Relaxed structures: I4/mmm In(101) on Pnma CoB(210)

10 cells of In(101) on 3 of CoB(210), with [1-2-1] along [1-21]; the film is strained by +0.7% and −3.7% in the plane and +2.7% along its normal. The learned potential PET-MAD placed the film on the substrate, for up to three pairs of terminations. DFT then relaxed up to 6 Å on each side of the interface, with the rest of the substrate held and the rest of the film rigid, and the same atoms of each slab alone.

The interface (B72Co72In50), relaxed in r2SCAN+rVV10:
194
Lattice="3.88 7.941 0 -7.7599 7.941 0 0 0 38.4" pbc="T T F"
B -3.355 6.405 7.427
B 0.525 6.405 7.427
B -6.347 10.376 7.425
B -2.467 10.376 7.425
B 1.413 10.376 7.425
B -3.355 14.346 7.427
Co -3.357 4.349 7.642
Co 0.523 4.349 7.642
Co -6.344 8.319 7.643
Co -2.464 8.319 7.643
Co 1.416 8.319 7.643
Co -3.357 12.29 7.642
B -1.438 3.846 7.905
B -4.383 7.817 7.905
B -0.503 7.817 7.905
B 3.377 7.817 7.905
B -5.318 11.787 7.905
B -1.438 11.787 7.905
Co -0.497 1.994 7.961
Co -5.322 5.965 7.959
Co -1.442 5.965 7.959
Co 2.438 5.965 7.959
Co -4.377 9.934 7.961
Co -0.497 9.934 7.961
B -2.41 4.734 9.315
B 1.47 4.734 9.315
B -7.291 8.705 9.316
B -3.411 8.705 9.316
B 0.469 8.705 9.316
B -2.41 12.675 9.315
Co -2.43 2.655 9.482
Co -3.39 6.626 9.482
Co 0.49 6.626 9.482
Co -6.31 10.596 9.482
Co -2.43 10.596 9.482
Co -3.39 14.567 9.482
Co -0.5 4.254 9.907
Co -5.32 8.225 9.907
Co -1.44 8.225 9.907
Co 2.44 8.225 9.907
Co -4.38 12.195 9.907
Co -0.5 12.195 9.907
B -0.487 2.159 10.008
B -5.334 6.129 10.007
B -1.454 6.129 10.007
B 2.426 6.129 10.007
B -4.367 10.1 10.008
B -0.487 10.1 10.008
B 0.481 3.077 11.273
B -6.301 7.047 11.273
B -2.421 7.047 11.273
B 1.459 7.047 11.273
B -3.399 11.018 11.273
B 0.481 11.018 11.273
Co -2.426 4.943 11.41
Co 1.454 4.943 11.41
Co -7.272 8.914 11.411
Co -3.393 8.914 11.411
Co 0.487 8.914 11.411
Co -2.426 12.884 11.41
Co -1.446 2.596 11.827
Co -4.374 6.566 11.827
Co -0.494 6.566 11.827
Co -5.326 10.537 11.827
Co -1.446 10.537 11.827
Co -4.374 14.507 11.827
B -0.487 4.449 11.985
B -5.333 8.419 11.985
B -1.453 8.419 11.985
B 2.427 8.419 11.985
B -4.367 12.389 11.985
B -0.487 12.389 11.985
B -3.393 5.4 13.217
B 0.487 5.4 13.217
B -6.307 9.37 13.217
B -2.427 9.37 13.217
B 1.453 9.37 13.217
B -3.393 13.341 13.217
Co 0.494 3.282 13.375
Co -6.314 7.252 13.375
Co -2.434 7.252 13.375
Co 1.446 7.252 13.375
Co -3.386 11.223 13.375
Co 0.494 11.223 13.375
Co -0.499 0.96 13.778
Co -1.446 4.925 13.787
Co -4.375 8.896 13.781
Co -0.493 8.901 13.779
Co -5.327 12.866 13.782
Co -1.444 12.867 13.786
B -1.461 2.811 13.933
B -4.358 6.775 13.931
B -0.483 6.779 13.932
B -5.337 10.748 13.935
B -1.459 10.749 13.935
B -4.363 14.717 13.927
B -2.429 3.759 15.184
B 1.453 3.75 15.177
B -7.275 7.726 15.153
B -3.387 7.723 15.167
B 0.489 7.727 15.161
B -2.432 11.691 15.181
Co -3.381 5.608 15.345
Co 0.489 5.604 15.337
Co -6.319 9.576 15.332
Co -2.44 9.577 15.333
Co 1.452 9.582 15.341
Co -3.385 13.54 15.331
Co -0.497 3.273 15.728
Co -5.32 7.234 15.712
Co -1.435 7.238 15.73
Co 2.438 7.234 15.713
Co -4.381 11.208 15.74
Co -0.5 11.22 15.727
B -0.489 1.174 15.905
B -1.458 5.137 15.926
B 2.417 5.129 15.899
B -4.362 9.108 15.902
B -0.472 9.115 15.886
B -1.463 13.065 15.92
B 0.502 2.086 17.202
B -2.429 6.057 17.225
B 1.436 6.073 17.169
Co -7.276 7.907 17.248
B -3.385 10.011 17.22
B 0.505 10.046 17.189
B -2.448 14.002 17.181
Co -2.435 3.95 17.323
Co 1.463 3.933 17.32
Co -3.375 7.906 17.272
Co 0.496 7.912 17.274
Co -2.442 11.862 17.335
B -0.484 3.502 17.725
Co -4.41 5.623 17.702
Co -0.493 5.594 17.734
B -5.341 7.464 17.722
B 2.447 7.47 17.747
Co -5.324 9.527 17.701
Co -1.416 9.545 17.662
Co -4.397 13.548 17.665
Co -1.423 1.624 17.754
B -1.435 7.465 17.767
B -4.384 11.407 17.782
B -0.515 11.421 17.762
In 0.54 9.058 19.646
In 1.603 5.551 19.656
In -2.818 13.254 19.73
In 0.155 0.412 19.766
In -4.127 7.718 19.835
In -1.065 3.274 20.026
In -3.731 4.578 20
In -2.32 10.242 19.97
In -1.226 6.48 20.141
In -5.513 10.584 20.071
In 1.581 6.152 22.636
In 0.739 9.269 22.658
In -0.031 0.565 22.784
In -4.712 7.73 22.768
In -3.054 13.28 22.77
In -0.744 3.734 22.938
In -2.347 10.057 22.944
In -3.874 4.468 22.963
In -1.586 6.894 23.006
In -5.41 10.971 22.961
In 0.652 2.047 25.632
In -2.452 2.841 25.632
In -0.124 5.223 25.632
In -3.228 6.017 25.632
In -6.331 6.811 25.632
In 2.204 7.605 25.632
In -0.9 8.4 25.632
In -4.003 9.194 25.632
In -1.676 11.576 25.632
In -4.779 12.37 25.632
In -1.143 1.506 28.331
In 1.185 3.888 28.331
In -1.919 4.683 28.331
In -5.023 5.477 28.331
In 0.409 7.065 28.331
In -2.695 7.859 28.331
In -5.799 8.653 28.331
In -0.367 10.241 28.331
In -3.471 11.035 28.331
In -4.247 14.212 28.331
In -0.599 3.341 31.073
In -3.703 4.135 31.073
In 1.729 5.723 31.073
In -1.375 6.517 31.073
In -4.479 7.311 31.073
In -7.583 8.105 31.073
In 0.953 8.899 31.073
In -2.151 9.693 31.073
In -5.255 10.488 31.073
In -2.927 12.87 31.073

The strained slab of I4/mmm In(101) alone (In50), relaxed in r2SCAN+rVV10:
50
Lattice="3.88 7.941 0 -7.7599 7.941 0 0 0 24" pbc="T T F"
In -1.259 1.905 6.532
In 1.072 4.287 6.528
In -2.031 5.085 6.528
In -5.14 5.876 6.527
In 0.29 7.465 6.547
In -5.921 9.05 6.542
In -0.479 10.644 6.538
In -3.584 11.429 6.535
In -4.367 14.605 6.54
In -2.815 8.257 6.553
In -0.723 3.627 9.247
In -3.823 4.424 9.248
In -3.047 13.157 9.25
In 0.046 0.45 9.256
In 1.603 6.004 9.255
In -1.502 6.801 9.259
In -4.61 7.595 9.258
In 0.828 9.187 9.257
In -2.275 9.983 9.258
In -5.38 10.774 9.252
In 0.503 2.218 12.008
In -2.602 3.012 12.008
In -0.273 5.394 12.008
In -3.377 6.188 12.008
In -6.481 6.982 12.008
In 2.054 7.776 12.008
In -1.05 8.57 12.008
In -4.153 9.364 12.008
In -1.825 11.747 12.008
In -4.929 12.541 12.008
In -1.293 1.677 14.706
In 1.035 4.059 14.706
In -2.069 4.853 14.706
In -5.173 5.647 14.706
In 0.259 7.236 14.706
In -2.845 8.03 14.706
In -5.949 8.824 14.706
In -0.517 10.412 14.706
In -3.621 11.206 14.706
In -4.397 14.382 14.706
In 0.027 0.335 17.449
In -0.749 3.511 17.449
In -3.853 4.306 17.449
In 1.579 5.894 17.449
In -1.525 6.688 17.449
In -4.629 7.482 17.449
In 0.803 9.07 17.449
In -2.301 9.864 17.449
In -5.405 10.658 17.449
In -3.077 13.041 17.449
